Relaxed surfaces of CaWO4 (I41/a)

Miller indices refer to the conventional cell with roughly a = 5.2 Å, c = 11.4 Å. A slab's termination, or an adsorbate's site, needn't be the most stable one. Unless it was free, the lattice is the bulk crystal's, which may come from another functional.

A (001) slab with F added as an adsorbate (Ca4FO16W4, net moment 1 μB), relaxed in r2SCAN with the first 16 atoms held:
25
Lattice="5.2431 0 0 0 5.2431 0 0 0 25.4767" pbc="T T F"
O 0.888 0.164 6.307
O 4.355 2.457 6.307
W 0 1.311 7.306
Ca 2.622 3.932 7.327
O 3.959 0.39 8.21
O 1.284 2.231 8.21
O 3.982 3.062 9.103
O 1.261 4.802 9.103
W 0 3.932 10.043
Ca 2.622 1.311 10.063
O 0.807 2.685 11.031
O 4.436 5.179 11.031
O 3.428 2.685 11.946
O 1.815 5.179 11.946
Ca 0 1.311 12.913
W 2.622 3.932 12.934
O 1.298 3.211 13.906
O 3.866 4.814 13.871
O 3.785 2.212 14.597
O 1.335 0.578 15.016
Ca 5.081 3.958 15.709
W 2.713 1.468 15.843
O 3.583 0.228 16.681
O 1.182 2.239 16.7
F 3.456 2.868 17.031
